Relaxed structures from a DFT study of gaseous Ti(MeCp)I3; name: triiodo(methylcyclopentadienyl)titanium

They can include metastable forms and fragments. An ion may have rearranged or come apart. Learned potentials proposed many of the starting structures.

The neutral form of Ti(MeCp)I3 (6 C, 7 H, 3 I and 1 Ti atoms, singlet), relaxed in ωB97X-D3(BJ):
17
pbc="F F F"
Ti -0.401 -1.265 0.543
C -0.683 1.042 0.503
C 0.124 0.685 -0.612
C -0.23 0.859 -2.059
C 1.334 0.144 -0.097
C 1.262 0.143 1.316
C 0.009 0.699 1.688
H -1.68 1.474 0.448
H 0.089 1.854 -2.409
H 0.268 0.099 -2.678
H -1.316 0.772 -2.21
H 2.159 -0.238 -0.695
H 2.012 -0.255 1.997
H -0.368 0.8 2.705
I -0.259 -2.559 2.736
I -2.894 -1.352 -0.014
I 0.575 -2.9 -1.162

The cation of Ti(MeCp)I3 (6 C, 7 H, 3 I and 1 Ti atoms, charge +1, doublet), relaxed in ωB97X-D3(BJ):
17
pbc="F F F"
Ti -0.342 -1.235 0.685
C -0.68 1.034 0.528
C 0.121 0.672 -0.592
C -0.235 0.845 -2.036
C 1.336 0.14 -0.076
C 1.297 0.203 1.345
C 0.047 0.756 1.719
H -1.682 1.46 0.476
H 0.099 1.839 -2.371
H 0.261 0.093 -2.664
H -1.321 0.783 -2.192
H 2.161 -0.246 -0.676
H 2.077 -0.135 2.027
H -0.303 0.916 2.74
I -0.268 -2.552 2.788
I -2.668 -1.672 -0.422
I 0.098 -2.901 -1.279

The anion of Ti(MeCp)I3 (6 C, 7 H, 3 I and 1 Ti atoms, charge -1, doublet), relaxed in ωB97X-D3(BJ):
17
pbc="F F F"
Ti -0.325 -1.278 0.532
C -0.658 1.078 0.518
C 0.14 0.712 -0.602
C -0.238 0.857 -2.049
C 1.356 0.177 -0.091
C 1.289 0.185 1.326
C 0.039 0.749 1.699
H -1.673 1.468 0.464
H -0.02 1.875 -2.414
H 0.316 0.136 -2.667
H -1.312 0.659 -2.185
H 2.165 -0.234 -0.694
H 2.032 -0.225 2.009
H -0.344 0.833 2.715
I -0.377 -2.621 2.842
I -2.943 -1.347 -0.109
I 0.553 -3.024 -1.292

The neutral form of Ti(MeCp)I2 (6 C, 7 H, 2 I and 1 Ti atoms, doublet), relaxed in ωB97X-D3(BJ):
16
pbc="F F F"
Ti 1.317 0.692 0.504
C 0.329 -0.853 -0.902
C -0.664 -0.489 0.046
C -1.328 -1.401 1.037
C -0.915 0.9 -0.12
C -0.094 1.39 -1.17
C 0.671 0.3 -1.66
H 0.762 -1.847 -1.017
H -2.223 -1.86 0.586
H -0.653 -2.211 1.348
H -1.638 -0.848 1.935
H -1.595 1.492 0.491
H -0.048 2.42 -1.523
H 1.419 0.346 -2.45
I 0.852 1.094 3.008
I 3.807 0.874 -0.115

The cation of Ti(MeCp)I2 (6 C, 7 H, 2 I and 1 Ti atoms, charge +1, singlet), relaxed in ωB97X-D3(BJ):
16
pbc="F F F"
Ti 1.238 0.686 0.554
C 0.353 -0.747 -1.003
C -0.623 -0.523 0.015
C -1.167 -1.549 0.965
C -0.974 0.859 -0.027
C -0.193 1.486 -1.029
C 0.631 0.491 -1.633
H 0.83 -1.702 -1.226
H -2.051 -2.026 0.51
H -0.434 -2.342 1.17
H -1.487 -1.094 1.913
H -1.692 1.352 0.628
H -0.203 2.549 -1.276
H 1.362 0.655 -2.427
I 0.998 2.41 2.32
I 3.413 -0.504 0.546

The anion of Ti(MeCp)I2 (6 C, 7 H, 2 I and 1 Ti atoms, charge -1, triplet), relaxed in ωB97X-D3(BJ):
16
pbc="F F F"
Ti 1.547 0.025 0.32
C -0.439 -1.197 0.208
C -0.804 0.179 0.119
C -1.652 0.939 1.102
C -0.261 0.684 -1.093
C 0.432 -0.369 -1.745
C 0.325 -1.535 -0.945
H -0.697 -1.865 1.032
H -2.726 0.824 0.869
H -1.478 0.584 2.128
H -1.412 2.013 1.082
H -0.347 1.713 -1.448
H 1.014 -0.277 -2.663
H 0.77 -2.506 -1.165
I 1.702 0.553 2.99
I 4.028 0.237 -0.792
